Relaxed structures from a DFT study of the reaction CH3Cl(g) → CH3* + Cl* (dissociative adsorption; CH3 goes to the Si atom and Cl to the C atom) at an atom of a step's edge and the lower terrace's nearest (bare Si and bare C) on otherwise H-covered 4H-SiC(000-1) with bilayer steps

They can include metastable forms and reference structures, such as a clean host or a free molecule. Learned potentials proposed many of the starting structures, and made any amorphous part.

A slab (C81ClH73Si80), relaxed in r2SCAN+rVV10 with the first 96 atoms held:
235
Lattice="12.2996 0 0 0 21.3035 0 0 0 22.5" pbc="T T F"
H 0 0 6
H 3.075 0 6
H 6.15 0 6
H 9.225 0 6
H 1.537 2.663 6
H 4.612 2.663 6
H 7.687 2.663 6
H 10.762 2.663 6
H 0 5.326 6
H 3.075 5.326 6
H 6.15 5.326 6
H 9.225 5.326 6
H 1.537 7.989 6
H 4.612 7.989 6
H 7.687 7.989 6
H 10.762 7.989 6
H 0 10.652 6
H 3.075 10.652 6
H 6.15 10.652 6
H 9.225 10.652 6
H 1.537 13.315 6
H 4.612 13.315 6
H 7.687 13.315 6
H 10.762 13.315 6
H 0 15.978 6
H 3.075 15.978 6
H 6.15 15.978 6
H 9.225 15.978 6
H 1.537 18.641 6
H 4.612 18.641 6
H 7.687 18.641 6
H 10.762 18.641 6
Si 0 0 7.49
Si 3.075 0 7.49
Si 6.15 0 7.49
Si 9.225 0 7.49
Si 1.537 2.663 7.49
Si 4.612 2.663 7.49
Si 7.687 2.663 7.49
Si 10.762 2.663 7.49
Si 0 5.326 7.49
Si 3.075 5.326 7.49
Si 6.15 5.326 7.49
Si 9.225 5.326 7.49
Si 1.537 7.989 7.49
Si 4.612 7.989 7.49
Si 7.687 7.989 7.49
Si 10.762 7.989 7.49
Si 0 10.652 7.49
Si 3.075 10.652 7.49
Si 6.15 10.652 7.49
Si 9.225 10.652 7.49
Si 1.537 13.315 7.49
Si 4.612 13.315 7.49
Si 7.687 13.315 7.49
Si 10.762 13.315 7.49
Si 0 15.978 7.49
Si 3.075 15.978 7.49
Si 6.15 15.978 7.49
Si 9.225 15.978 7.49
Si 1.537 18.641 7.49
Si 4.612 18.641 7.49
Si 7.687 18.641 7.49
Si 10.762 18.641 7.49
C 0 1.775 8.117
C 3.075 1.775 8.117
C 6.15 1.775 8.117
C 9.225 1.775 8.117
C 1.537 4.438 8.117
C 4.612 4.438 8.117
C 7.687 4.438 8.117
C 10.762 4.438 8.117
C 0 7.101 8.117
C 3.075 7.101 8.117
C 6.15 7.101 8.117
C 9.225 7.101 8.117
C 1.537 9.764 8.117
C 4.612 9.764 8.117
C 7.687 9.764 8.117
C 10.762 9.764 8.117
C 0 12.427 8.117
C 3.075 12.427 8.117
C 6.15 12.427 8.117
C 9.225 12.427 8.117
C 1.537 15.09 8.117
C 4.612 15.09 8.117
C 7.687 15.09 8.117
C 10.762 15.09 8.117
C 0 17.753 8.117
C 3.075 17.753 8.117
C 6.15 17.753 8.117
C 9.225 17.753 8.117
C 1.537 20.416 8.117
C 4.612 20.416 8.117
C 7.687 20.416 8.117
C 10.762 20.416 8.117
Si 0.003 1.782 10.002
Si 3.08 1.793 10.002
Si 6.147 1.791 10.002
Si 9.225 1.78 10.002
Si 1.547 4.443 9.999
Si 7.685 4.438 9.994
Si 10.766 4.439 9.997
Si 4.617 4.503 10.043
Si 0.012 7.094 9.998
Si 3.129 7.068 10.031
Si 6.106 7.053 10.009
Si 9.226 7.091 9.988
Si 1.535 9.753 9.995
Si 4.588 9.755 9.989
Si 7.693 9.755 9.987
Si 10.764 9.756 9.996
Si 3.066 12.422 9.995
Si 6.144 12.421 9.994
Si 9.224 12.421 9.996
Si 12.297 12.421 9.996
Si 1.534 15.09 10.007
Si 4.609 15.089 10.006
Si 7.685 15.088 10.007
Si 10.76 15.089 10.007
Si 3.073 17.749 10.013
Si 6.148 17.749 10.013
Si 9.223 17.748 10.014
Si 12.298 17.749 10.014
Si 1.539 20.427 9.986
Si 4.612 20.428 9.986
Si 7.686 20.426 9.985
Si 10.762 20.425 9.986
C 1.541 0.891 10.59
C 4.613 0.891 10.59
C 7.686 0.89 10.59
C 10.763 0.889 10.59
C 0.003 3.556 10.59
C 3.08 3.561 10.594
C 6.153 3.559 10.595
C 9.227 3.555 10.59
C 1.545 6.217 10.584
C 4.629 6.235 10.631
C 7.696 6.217 10.566
C 10.766 6.217 10.581
C 3.066 8.873 10.632
C 6.145 8.874 10.621
C 9.222 8.869 10.629
C 12.296 8.872 10.632
C 1.531 11.532 10.629
C 4.606 11.531 10.627
C 7.683 11.527 10.628
C 10.758 11.53 10.63
C 3.071 14.193 10.629
C 6.146 14.19 10.628
C 9.221 14.19 10.63
C 12.295 14.193 10.629
C 0 19.537 10.568
C 3.075 19.537 10.568
C 6.149 19.536 10.568
C 9.224 19.536 10.568
C 1.535 16.865 10.664
C 4.61 16.864 10.664
C 7.685 16.863 10.664
C 10.759 16.864 10.665
H 1.54 0.887 11.691
H 4.613 0.888 11.692
H 7.686 0.886 11.691
H 10.763 0.883 11.692
H 0.004 3.559 11.692
H 3.068 3.568 11.696
H 6.164 3.562 11.696
H 9.225 3.557 11.692
H 1.546 6.186 11.683
H 7.725 6.178 11.66
H 10.766 6.196 11.68
H 0 19.586 11.662
H 3.075 19.586 11.662
H 6.149 19.586 11.662
H 9.224 19.585 11.662
Si 6.106 8.982 12.431
Si 3.036 8.849 12.5
Si 9.227 8.849 12.497
Si 12.291 8.864 12.507
Si 1.522 11.515 12.515
Si 4.591 11.525 12.508
Si 7.674 11.51 12.507
Si 10.755 11.508 12.516
Si 3.066 14.172 12.514
Si 6.142 14.168 12.513
Si 9.215 14.163 12.515
Si 12.291 14.169 12.515
Si 1.532 16.838 12.563
Si 4.607 16.837 12.563
Si 7.682 16.835 12.563
Si 10.755 16.834 12.563
H 9.23 7.45 13.036
H 12.292 7.468 13.047
H 3.007 7.472 13.062
C 1.519 9.744 13.121
C 4.585 9.723 13.126
C 7.659 9.682 13.127
C 10.745 9.728 13.122
C 3.061 12.393 13.119
C 6.138 12.382 13.116
C 9.209 12.376 13.12
C 12.286 12.394 13.117
C 1.529 15.043 13.116
C 4.606 15.041 13.116
C 7.679 15.038 13.116
C 10.751 15.038 13.117
Cl 5.841 6.776 13.293
C 3.07 17.591 13.315
C 6.145 17.59 13.315
C 9.218 17.59 13.316
C 12.292 17.589 13.316
H 3.071 18.682 13.301
H 6.146 18.681 13.3
H 9.216 18.68 13.301
H 12.288 18.68 13.302
H 1.522 9.74 14.22
H 4.613 9.749 14.223
H 7.646 9.735 14.223
H 10.751 9.73 14.222
H 3.063 12.401 14.219
H 6.139 12.395 14.217
H 9.211 12.388 14.22
H 12.29 12.402 14.218
H 1.53 15.034 14.217
H 4.606 15.032 14.216
H 7.679 15.03 14.217
H 10.754 15.029 14.217
H 3.07 17.291 14.372
H 6.145 17.29 14.372
H 9.219 17.29 14.372
H 12.294 17.289 14.372
H 7.675 7.239 14.799
C 6.62 7.047 14.96
H 6.109 7.882 15.429
H 6.449 6.121 15.499

A slab (C81ClH73Si80), relaxed in r2SCAN+rVV10 with the first 96 atoms held:
235
Lattice="12.2996 0 0 0 21.3035 0 0 0 22.5" pbc="T T F"
H 0 0 6
H 3.075 0 6
H 6.15 0 6
H 9.225 0 6
H 1.537 2.663 6
H 4.612 2.663 6
H 7.687 2.663 6
H 10.762 2.663 6
H 0 5.326 6
H 3.075 5.326 6
H 6.15 5.326 6
H 9.225 5.326 6
H 1.537 7.989 6
H 4.612 7.989 6
H 7.687 7.989 6
H 10.762 7.989 6
H 0 10.652 6
H 3.075 10.652 6
H 6.15 10.652 6
H 9.225 10.652 6
H 1.537 13.315 6
H 4.612 13.315 6
H 7.687 13.315 6
H 10.762 13.315 6
H 0 15.978 6
H 3.075 15.978 6
H 6.15 15.978 6
H 9.225 15.978 6
H 1.537 18.641 6
H 4.612 18.641 6
H 7.687 18.641 6
H 10.762 18.641 6
Si 0 0 7.49
Si 3.075 0 7.49
Si 6.15 0 7.49
Si 9.225 0 7.49
Si 1.537 2.663 7.49
Si 4.612 2.663 7.49
Si 7.687 2.663 7.49
Si 10.762 2.663 7.49
Si 0 5.326 7.49
Si 3.075 5.326 7.49
Si 6.15 5.326 7.49
Si 9.225 5.326 7.49
Si 1.537 7.989 7.49
Si 4.612 7.989 7.49
Si 7.687 7.989 7.49
Si 10.762 7.989 7.49
Si 0 10.652 7.49
Si 3.075 10.652 7.49
Si 6.15 10.652 7.49
Si 9.225 10.652 7.49
Si 1.537 13.315 7.49
Si 4.612 13.315 7.49
Si 7.687 13.315 7.49
Si 10.762 13.315 7.49
Si 0 15.978 7.49
Si 3.075 15.978 7.49
Si 6.15 15.978 7.49
Si 9.225 15.978 7.49
Si 1.537 18.641 7.49
Si 4.612 18.641 7.49
Si 7.687 18.641 7.49
Si 10.762 18.641 7.49
C 0 1.775 8.117
C 3.075 1.775 8.117
C 6.15 1.775 8.117
C 9.225 1.775 8.117
C 1.537 4.438 8.117
C 4.612 4.438 8.117
C 7.687 4.438 8.117
C 10.762 4.438 8.117
C 0 7.101 8.117
C 3.075 7.101 8.117
C 6.15 7.101 8.117
C 9.225 7.101 8.117
C 1.537 9.764 8.117
C 4.612 9.764 8.117
C 7.687 9.764 8.117
C 10.762 9.764 8.117
C 0 12.427 8.117
C 3.075 12.427 8.117
C 6.15 12.427 8.117
C 9.225 12.427 8.117
C 1.537 15.09 8.117
C 4.612 15.09 8.117
C 7.687 15.09 8.117
C 10.762 15.09 8.117
C 0 17.753 8.117
C 3.075 17.753 8.117
C 6.15 17.753 8.117
C 9.225 17.753 8.117
C 1.537 20.416 8.117
C 4.612 20.416 8.117
C 7.687 20.416 8.117
C 10.762 20.416 8.117
Si 0.003 1.782 10.002
Si 3.08 1.793 10.002
Si 6.147 1.79 10.001
Si 9.225 1.78 10.002
Si 1.547 4.443 9.999
Si 7.685 4.438 9.995
Si 10.766 4.439 9.997
Si 4.617 4.503 10.043
Si 0.012 7.094 9.998
Si 3.129 7.068 10.031
Si 6.106 7.054 10.009
Si 9.225 7.091 9.988
Si 1.535 9.753 9.995
Si 4.588 9.755 9.989
Si 7.693 9.755 9.987
Si 10.764 9.756 9.996
Si 3.066 12.422 9.995
Si 6.144 12.421 9.994
Si 9.224 12.421 9.996
Si 12.297 12.421 9.996
Si 1.534 15.09 10.007
Si 4.609 15.089 10.006
Si 7.685 15.088 10.007
Si 10.76 15.089 10.007
Si 3.073 17.749 10.014
Si 6.148 17.749 10.014
Si 9.223 17.748 10.014
Si 12.298 17.749 10.014
Si 1.539 20.427 9.986
Si 4.612 20.428 9.986
Si 7.686 20.426 9.986
Si 10.762 20.425 9.986
C 1.541 0.891 10.59
C 4.613 0.891 10.59
C 7.686 0.89 10.59
C 10.763 0.889 10.59
C 0.003 3.556 10.59
C 3.08 3.561 10.594
C 6.153 3.558 10.594
C 9.227 3.555 10.59
C 1.546 6.217 10.584
C 4.629 6.235 10.632
C 7.696 6.217 10.566
C 10.766 6.217 10.581
C 3.066 8.873 10.632
C 6.145 8.874 10.621
C 9.222 8.869 10.629
C 12.296 8.872 10.632
C 1.531 11.532 10.628
C 4.606 11.531 10.627
C 7.683 11.527 10.628
C 10.758 11.53 10.63
C 3.071 14.193 10.629
C 6.146 14.19 10.629
C 9.221 14.19 10.63
C 12.295 14.193 10.629
C 0 19.537 10.568
C 3.075 19.537 10.568
C 6.149 19.536 10.568
C 9.224 19.536 10.568
C 1.535 16.865 10.664
C 4.61 16.864 10.664
C 7.685 16.863 10.664
C 10.759 16.864 10.665
H 1.54 0.887 11.691
H 4.613 0.888 11.692
H 7.686 0.886 11.691
H 10.763 0.883 11.692
H 0.004 3.559 11.692
H 3.068 3.568 11.696
H 6.165 3.558 11.696
H 9.225 3.557 11.691
H 1.546 6.186 11.683
H 7.726 6.177 11.661
H 10.766 6.197 11.68
H 0 19.586 11.662
H 3.075 19.586 11.662
H 6.149 19.586 11.662
H 9.224 19.585 11.662
Si 6.105 8.981 12.43
Si 9.227 8.848 12.497
Si 3.036 8.85 12.501
Si 12.291 8.864 12.507
Si 1.522 11.515 12.514
Si 4.591 11.525 12.508
Si 7.674 11.51 12.507
Si 10.755 11.508 12.516
Si 3.066 14.172 12.514
Si 6.142 14.168 12.514
Si 9.215 14.163 12.515
Si 12.291 14.169 12.515
Si 1.531 16.838 12.563
Si 4.607 16.837 12.563
Si 7.682 16.835 12.563
Si 10.755 16.835 12.563
H 9.23 7.45 13.037
H 12.292 7.468 13.047
H 3.008 7.473 13.063
C 1.519 9.744 13.121
C 4.585 9.724 13.126
C 7.658 9.682 13.127
C 10.745 9.728 13.122
C 3.06 12.393 13.119
C 6.138 12.382 13.116
C 9.209 12.376 13.12
C 12.286 12.395 13.117
C 1.529 15.044 13.116
C 4.606 15.041 13.116
C 7.679 15.039 13.117
C 10.751 15.038 13.117
Cl 5.836 6.782 13.292
C 3.07 17.591 13.315
C 6.145 17.59 13.315
C 9.218 17.59 13.316
C 12.292 17.589 13.316
H 3.071 18.682 13.301
H 6.146 18.681 13.301
H 9.216 18.68 13.301
H 12.288 18.68 13.302
H 1.521 9.741 14.221
H 7.646 9.734 14.223
H 10.751 9.73 14.221
H 4.613 9.75 14.223
H 3.063 12.402 14.219
H 6.139 12.396 14.216
H 9.211 12.388 14.22
H 12.29 12.402 14.218
H 1.53 15.034 14.217
H 4.606 15.032 14.217
H 7.68 15.03 14.217
H 10.754 15.03 14.217
H 3.07 17.291 14.372
H 6.145 17.29 14.372
H 9.219 17.29 14.372
H 12.294 17.289 14.372
H 7.669 7.232 14.808
C 6.606 7.077 14.962
H 6.115 7.94 15.402
H 6.401 6.173 15.525

A slab (C81ClH73Si80), relaxed in r2SCAN+rVV10 with the first 96 atoms held:
235
Lattice="12.2996 0 0 0 21.3035 0 0 0 22.5" pbc="T T F"
H 0 0 6
H 3.075 0 6
H 6.15 0 6
H 9.225 0 6
H 1.537 2.663 6
H 4.612 2.663 6
H 7.687 2.663 6
H 10.762 2.663 6
H 0 5.326 6
H 3.075 5.326 6
H 6.15 5.326 6
H 9.225 5.326 6
H 1.537 7.989 6
H 4.612 7.989 6
H 7.687 7.989 6
H 10.762 7.989 6
H 0 10.652 6
H 3.075 10.652 6
H 6.15 10.652 6
H 9.225 10.652 6
H 1.537 13.315 6
H 4.612 13.315 6
H 7.687 13.315 6
H 10.762 13.315 6
H 0 15.978 6
H 3.075 15.978 6
H 6.15 15.978 6
H 9.225 15.978 6
H 1.537 18.641 6
H 4.612 18.641 6
H 7.687 18.641 6
H 10.762 18.641 6
Si 0 0 7.49
Si 3.075 0 7.49
Si 6.15 0 7.49
Si 9.225 0 7.49
Si 1.537 2.663 7.49
Si 4.612 2.663 7.49
Si 7.687 2.663 7.49
Si 10.762 2.663 7.49
Si 0 5.326 7.49
Si 3.075 5.326 7.49
Si 6.15 5.326 7.49
Si 9.225 5.326 7.49
Si 1.537 7.989 7.49
Si 4.612 7.989 7.49
Si 7.687 7.989 7.49
Si 10.762 7.989 7.49
Si 0 10.652 7.49
Si 3.075 10.652 7.49
Si 6.15 10.652 7.49
Si 9.225 10.652 7.49
Si 1.537 13.315 7.49
Si 4.612 13.315 7.49
Si 7.687 13.315 7.49
Si 10.762 13.315 7.49
Si 0 15.978 7.49
Si 3.075 15.978 7.49
Si 6.15 15.978 7.49
Si 9.225 15.978 7.49
Si 1.537 18.641 7.49
Si 4.612 18.641 7.49
Si 7.687 18.641 7.49
Si 10.762 18.641 7.49
C 0 1.775 8.117
C 3.075 1.775 8.117
C 6.15 1.775 8.117
C 9.225 1.775 8.117
C 1.537 4.438 8.117
C 4.612 4.438 8.117
C 7.687 4.438 8.117
C 10.762 4.438 8.117
C 0 7.101 8.117
C 3.075 7.101 8.117
C 6.15 7.101 8.117
C 9.225 7.101 8.117
C 1.537 9.764 8.117
C 4.612 9.764 8.117
C 7.687 9.764 8.117
C 10.762 9.764 8.117
C 0 12.427 8.117
C 3.075 12.427 8.117
C 6.15 12.427 8.117
C 9.225 12.427 8.117
C 1.537 15.09 8.117
C 4.612 15.09 8.117
C 7.687 15.09 8.117
C 10.762 15.09 8.117
C 0 17.753 8.117
C 3.075 17.753 8.117
C 6.15 17.753 8.117
C 9.225 17.753 8.117
C 1.537 20.416 8.117
C 4.612 20.416 8.117
C 7.687 20.416 8.117
C 10.762 20.416 8.117
Si 0.002 1.782 10.002
Si 3.078 1.791 10.002
Si 6.146 1.79 10
Si 9.224 1.781 10.002
Si 1.544 4.444 9.999
Si 7.683 4.44 9.997
Si 10.764 4.44 9.997
Si 4.611 4.504 10.029
Si 0.009 7.095 9.998
Si 3.126 7.064 10.025
Si 6.097 7.05 10.019
Si 9.221 7.093 9.993
Si 1.538 9.753 9.995
Si 4.591 9.754 9.991
Si 7.699 9.756 9.988
Si 10.767 9.757 9.995
Si 0 12.422 9.996
Si 3.069 12.422 9.995
Si 6.147 12.422 9.993
Si 9.227 12.423 9.995
Si 1.536 15.09 10.007
Si 4.611 15.09 10.006
Si 7.686 15.089 10.006
Si 10.762 15.09 10.007
Si 0 17.749 10.014
Si 3.074 17.75 10.013
Si 6.149 17.749 10.013
Si 9.224 17.749 10.013
Si 1.538 20.427 9.986
Si 4.612 20.428 9.985
Si 7.686 20.427 9.985
Si 10.762 20.425 9.986
C 1.54 0.891 10.59
C 4.613 0.891 10.59
C 7.685 0.891 10.59
C 10.762 0.889 10.591
C 0.001 3.556 10.591
C 3.078 3.56 10.593
C 6.148 3.559 10.591
C 9.225 3.556 10.591
C 1.542 6.217 10.583
C 4.614 6.227 10.623
C 7.686 6.217 10.578
C 10.763 6.217 10.581
C 3.069 8.871 10.631
C 6.151 8.873 10.63
C 9.226 8.872 10.629
C 12.298 8.872 10.632
C 1.535 11.532 10.629
C 4.609 11.531 10.627
C 7.687 11.53 10.627
C 10.761 11.532 10.63
C 3.073 14.193 10.629
C 6.149 14.191 10.628
C 9.223 14.192 10.629
C 12.298 14.194 10.628
C 0 19.537 10.568
C 3.075 19.537 10.568
C 6.149 19.537 10.568
C 9.224 19.537 10.568
C 1.537 16.865 10.664
C 4.612 16.864 10.664
C 7.686 16.864 10.664
C 10.761 16.865 10.664
H 1.539 0.886 11.692
H 4.613 0.887 11.692
H 7.686 0.886 11.691
H 10.762 0.884 11.692
H 0.001 3.559 11.692
H 3.066 3.563 11.695
H 6.161 3.553 11.692
H 9.225 3.558 11.692
H 1.542 6.189 11.683
H 7.702 6.185 11.676
H 10.764 6.196 11.681
H 0 19.586 11.662
H 3.075 19.586 11.662
H 6.149 19.586 11.662
H 9.224 19.586 11.662
Si 6.128 9.01 12.44
Si 3.05 8.85 12.497
Si 9.239 8.857 12.499
Si 12.297 8.866 12.507
Si 1.529 11.514 12.515
Si 4.6 11.527 12.508
Si 7.687 11.524 12.507
Si 10.763 11.514 12.516
Si 3.071 14.173 12.514
Si 6.147 14.172 12.513
Si 9.222 14.171 12.515
Si 12.297 14.172 12.515
Si 1.536 16.84 12.563
Si 4.611 16.839 12.563
Si 7.685 16.839 12.563
Si 10.759 16.839 12.563
H 4.789 5.761 12.667
H 9.244 7.463 13.037
H 12.294 7.47 13.046
H 3.032 7.471 13.061
C 1.532 9.739 13.12
C 4.596 9.719 13.129
C 7.68 9.71 13.125
C 10.758 9.736 13.121
C 3.068 12.392 13.119
C 6.145 12.387 13.115
C 9.221 12.387 13.119
C 12.295 12.397 13.117
C 1.535 15.045 13.116
C 4.61 15.043 13.116
C 7.684 15.043 13.116
C 10.758 15.044 13.116
C 3.073 17.594 13.315
C 6.148 17.593 13.315
C 9.222 17.593 13.315
C 12.297 17.593 13.315
H 3.074 18.685 13.301
H 6.148 18.684 13.301
H 9.22 18.684 13.301
H 12.296 18.684 13.302
C 5.142 5.68 13.718
H 5.697 4.767 13.915
Cl 6.357 7.012 13.893
H 1.533 9.737 14.22
H 4.626 9.74 14.225
H 7.661 9.742 14.223
H 10.759 9.735 14.221
H 3.07 12.4 14.219
H 6.146 12.399 14.216
H 9.22 12.397 14.22
H 12.297 12.404 14.218
H 1.535 15.035 14.217
H 4.61 15.034 14.217
H 7.684 15.033 14.217
H 10.759 15.034 14.217
H 3.073 17.293 14.371
H 6.148 17.293 14.371
H 9.222 17.293 14.371
H 12.298 17.292 14.371
H 4.37 5.862 14.458

A slab (C81ClH73Si80), relaxed in r2SCAN+rVV10 with the first 96 atoms held:
235
Lattice="12.2996 0 0 0 21.3035 0 0 0 22.5" pbc="T T F"
H 0 0 6
H 3.075 0 6
H 6.15 0 6
H 9.225 0 6
H 1.537 2.663 6
H 4.612 2.663 6
H 7.687 2.663 6
H 10.762 2.663 6
H 0 5.326 6
H 3.075 5.326 6
H 6.15 5.326 6
H 9.225 5.326 6
H 1.537 7.989 6
H 4.612 7.989 6
H 7.687 7.989 6
H 10.762 7.989 6
H 0 10.652 6
H 3.075 10.652 6
H 6.15 10.652 6
H 9.225 10.652 6
H 1.537 13.315 6
H 4.612 13.315 6
H 7.687 13.315 6
H 10.762 13.315 6
H 0 15.978 6
H 3.075 15.978 6
H 6.15 15.978 6
H 9.225 15.978 6
H 1.537 18.641 6
H 4.612 18.641 6
H 7.687 18.641 6
H 10.762 18.641 6
Si 0 0 7.49
Si 3.075 0 7.49
Si 6.15 0 7.49
Si 9.225 0 7.49
Si 1.537 2.663 7.49
Si 4.612 2.663 7.49
Si 7.687 2.663 7.49
Si 10.762 2.663 7.49
Si 0 5.326 7.49
Si 3.075 5.326 7.49
Si 6.15 5.326 7.49
Si 9.225 5.326 7.49
Si 1.537 7.989 7.49
Si 4.612 7.989 7.49
Si 7.687 7.989 7.49
Si 10.762 7.989 7.49
Si 0 10.652 7.49
Si 3.075 10.652 7.49
Si 6.15 10.652 7.49
Si 9.225 10.652 7.49
Si 1.537 13.315 7.49
Si 4.612 13.315 7.49
Si 7.687 13.315 7.49
Si 10.762 13.315 7.49
Si 0 15.978 7.49
Si 3.075 15.978 7.49
Si 6.15 15.978 7.49
Si 9.225 15.978 7.49
Si 1.537 18.641 7.49
Si 4.612 18.641 7.49
Si 7.687 18.641 7.49
Si 10.762 18.641 7.49
C 0 1.775 8.117
C 3.075 1.775 8.117
C 6.15 1.775 8.117
C 9.225 1.775 8.117
C 1.537 4.438 8.117
C 4.612 4.438 8.117
C 7.687 4.438 8.117
C 10.762 4.438 8.117
C 0 7.101 8.117
C 3.075 7.101 8.117
C 6.15 7.101 8.117
C 9.225 7.101 8.117
C 1.537 9.764 8.117
C 4.612 9.764 8.117
C 7.687 9.764 8.117
C 10.762 9.764 8.117
C 0 12.427 8.117
C 3.075 12.427 8.117
C 6.15 12.427 8.117
C 9.225 12.427 8.117
C 1.537 15.09 8.117
C 4.612 15.09 8.117
C 7.687 15.09 8.117
C 10.762 15.09 8.117
C 0 17.753 8.117
C 3.075 17.753 8.117
C 6.15 17.753 8.117
C 9.225 17.753 8.117
C 1.537 20.416 8.117
C 4.612 20.416 8.117
C 7.687 20.416 8.117
C 10.762 20.416 8.117
Si 0 1.779 10.003
Si 3.073 1.771 9.995
Si 6.151 1.774 9.997
Si 9.225 1.779 10.002
Si 1.536 4.437 9.999
Si 4.609 4.419 9.97
Si 7.689 4.436 9.998
Si 10.762 4.443 10
Si -0.001 7.107 10.001
Si 3.075 7.093 10.004
Si 6.138 7.077 10.025
Si 9.223 7.105 10.003
Si 1.54 9.764 10.003
Si 4.614 9.751 10.022
Si 7.69 9.757 10.013
Si 10.766 9.769 9.999
Si 0.002 12.432 9.996
Si 3.078 12.428 9.998
Si 6.15 12.429 9.996
Si 9.228 12.432 9.995
Si 1.539 15.096 10.007
Si 4.614 15.096 10.007
Si 7.688 15.096 10.007
Si 10.764 15.098 10.006
Si 0.001 17.752 10.011
Si 3.076 17.751 10.012
Si 6.151 17.751 10.012
Si 9.225 17.752 10.011
Si 1.537 20.423 9.985
Si 4.613 20.423 9.985
Si 7.688 20.424 9.985
Si 10.762 20.424 9.985
C 1.536 0.887 10.589
C 4.612 0.888 10.588
C 7.688 0.888 10.59
C 10.762 0.889 10.591
C 3.071 3.538 10.577
C 6.151 3.544 10.578
C 9.226 3.553 10.591
C 12.298 3.554 10.592
C 1.532 6.214 10.585
C 4.593 6.169 10.613
C 7.69 6.208 10.59
C 10.762 6.219 10.585
C 0.002 8.881 10.634
C 9.231 8.881 10.63
C 1.54 11.544 10.627
C 4.616 11.535 10.632
C 7.688 11.544 10.62
C 10.765 11.544 10.627
C 0.001 14.206 10.626
C 3.078 14.202 10.628
C 6.151 14.203 10.627
C 9.226 14.206 10.625
C 0 19.54 10.566
C 3.075 19.54 10.566
C 6.15 19.54 10.566
C 9.225 19.54 10.566
C 6.154 8.846 10.706
C 3.074 8.868 10.653
C 1.539 16.874 10.661
C 4.614 16.874 10.662
C 7.688 16.874 10.662
C 10.763 16.876 10.661
H 1.54 0.882 11.691
H 4.611 0.884 11.69
H 7.685 0.883 11.691
H 10.762 0.883 11.692
H 3.079 3.509 11.674
H 6.152 3.522 11.677
H 9.225 3.558 11.693
H 12.298 3.557 11.693
H 1.513 6.21 11.684
H 7.702 6.192 11.689
H 10.761 6.205 11.684
H 0 19.587 11.659
H 3.075 19.587 11.659
H 6.151 19.587 11.66
H 9.225 19.588 11.659
C 4.495 5.895 12.127
H 3.549 5.413 12.381
H 5.303 5.253 12.482
Si 0.005 8.909 12.516
Si 3.04 8.917 12.542
Si 9.246 8.91 12.51
Si 4.617 11.541 12.521
Si 1.532 11.565 12.516
Si 7.707 11.579 12.503
Si 10.77 11.555 12.517
Si 0.001 14.21 12.513
Si 3.08 14.198 12.516
Si 6.151 14.2 12.515
Si 9.233 14.212 12.513
Si 6.196 8.954 12.605
Si 1.541 16.867 12.562
Si 4.615 16.865 12.562
Si 7.689 16.867 12.562
Si 10.765 16.877 12.561
H 4.54 6.782 12.734
H 9.263 7.52 13.045
H 0.019 7.516 13.061
C 1.52 9.812 13.123
C 4.611 9.754 13.149
C 7.735 9.831 13.116
C 10.774 9.782 13.119
C 0 12.445 13.113
C 3.08 12.425 13.116
C 6.155 12.426 13.112
C 9.239 12.447 13.11
C 1.543 15.077 13.113
C 4.616 15.076 13.114
C 7.69 15.077 13.113
C 10.767 15.09 13.111
H 2.878 7.583 13.163
C 0.005 17.631 13.309
C 3.078 17.626 13.31
C 6.151 17.626 13.31
C 9.225 17.631 13.309
H 0.013 18.722 13.302
H 3.08 18.716 13.3
H 6.15 18.716 13.3
H 9.218 18.722 13.302
Cl 6.492 7.3 13.924
H 1.517 9.802 14.222
H 4.591 9.784 14.248
H 7.761 9.839 14.213
H 10.768 9.774 14.218
H 0.002 12.443 14.213
H 3.075 12.429 14.216
H 6.166 12.428 14.213
H 9.227 12.442 14.211
H 1.54 15.062 14.214
H 4.615 15.061 14.215
H 7.692 15.062 14.214
H 10.765 15.071 14.212
H 0.002 17.326 14.364
H 3.077 17.323 14.366
H 6.151 17.324 14.366
H 9.227 17.327 14.364
